Relaxed surfaces of Li2SrBr4 (C2/m)

Miller indices refer to the conventional cell with roughly a = 14.0 Å, b = 4.5 Å, c = 7.2 Å, beta = 103.2°. A slab's termination, or an adsorbate's site, needn't be the most stable one. Unless it was free, the lattice is the bulk crystal's, which may come from another functional.

A (100) slab (8 Br, 4 Li and 2 Sr atoms), relaxed in r2SCAN:
14
Lattice="4.504 0 0 0 7.1285 0 0 0 26.9918" pbc="T T F"
Br 2.252 3.171 8.213
Li 0 2.133 8.291
Br 0 6.809 8.455
Sr 2.252 5.568 10.067
Br 0 4.381 11.732
Br 2.252 0.906 11.944
Li 0 2.034 12.547
Li 2.252 0.307 14.445
Br 0 1.435 15.048
Br 2.252 5.089 15.259
Sr 0 3.901 16.925
Br 2.252 2.66 18.537
Li 2.252 0.208 18.701
Br 0 6.298 18.779

A (201) slab (16 Br, 8 Li and 4 Sr atoms), relaxed in r2SCAN:
28
Lattice="4.504 0 0 2.252 11.0415 0 0 0 31.3032" pbc="T T F"
Br 4.504 0.834 7.632
Br 2.252 7.501 8.415
Li 2.252 1.302 8.621
Li 2.252 9.963 9.178
Sr 4.504 5.703 9.345
Br 2.252 3.726 9.557
Br 4.504 10.33 10.434
Br 4.504 6.496 12.253
Br 4.504 2.222 12.772
Sr 2.252 0.255 13.319
Li 2.252 7.047 13.451
Li 4.504 4.449 13.863
Br 2.252 9.423 14.145
Br 2.252 4.981 14.99
Br 2.252 1.099 16.314
Br 4.504 7.699 17.158
Li 4.504 1.631 17.441
Li 4.504 10.074 17.852
Sr 2.252 5.825 17.984
Br 4.504 3.857 18.531
Br 2.252 10.626 19.05
Br 2.252 6.791 20.869
Br 2.252 2.354 21.747
Sr 4.504 0.377 21.959
Li 4.504 7.158 22.125
Li 2.252 4.777 22.682
Br 4.504 9.62 22.888
Br 4.504 5.246 23.671

A (31-1) slab (16 Br, 8 Li and 4 Sr atoms), relaxed in r2SCAN:
28
Lattice="8.4322 0 0 3.4743 8.3313 0 0 0 27.4538" pbc="T T F"
Br 8.472 4.613 8.651
Br 4.238 0.028 9.14
Br 3.832 3.858 9.172
Li 9.619 6.81 9.194
Br 3.472 7.882 9.241
Sr 5.889 5.992 9.325
Li 1.651 3.913 10.387
Li 4.28 1.943 10.706
Br 9.766 6.021 12.105
Br 6.328 2.092 12.179
Br 2.088 2.171 12.186
Br 5.675 6.156 12.291
Sr 3.49 8.25 12.261
Li 7.721 6.448 13.637
Li 1.78 4.104 13.817
Sr 6.011 2.302 15.193
Br 3.825 4.396 15.163
Br 3.938 0.049 15.267
Br 8.131 0.128 15.275
Br 8.167 4.531 15.348
Li 1.746 0.277 16.748
Li 7.85 6.639 17.067
Sr 3.612 4.56 18.129
Br 6.029 2.67 18.213
Br 1.788 2.193 18.314
Li 8.314 3.742 18.26
Br 5.669 6.694 18.282
Br 9.461 5.939 18.803

A (40-1) slab (16 Br, 8 Li and 4 Sr atoms), relaxed in r2SCAN:
28
Lattice="4.504 0 0 2.252 14.3563 0 0 0 29.5169" pbc="T T F"
Br 2.252 6.924 7.734
Br 4.504 3.187 9.213
Sr 4.504 6.239 9.508
Li 2.252 2.337 9.733
Br 4.504 9.352 10.25
Li 2.252 10.302 10.354
Br 2.252 0.169 10.99
Br 2.252 6.022 11.638
Li 4.504 10.045 12.733
Br 2.252 11.324 12.672
Sr 4.504 0.05 13.044
Br 4.504 3.074 13.508
Li 2.252 4.416 13.486
Br 4.504 8.279 14.464
Br 4.504 14.147 15.053
Li 4.504 3.654 16.031
Br 2.252 4.995 16.008
Sr 2.252 8.019 16.473
Br 2.252 11.101 16.845
Li 4.504 12.381 16.784
Br 4.504 2.048 17.879
Br 4.504 7.9 18.527
Li 2.252 12.124 19.163
Br 4.504 13.073 19.267
Li 4.504 5.732 19.784
Sr 2.252 1.831 20.009
Br 2.252 4.883 20.304
Br 4.504 1.145 21.783
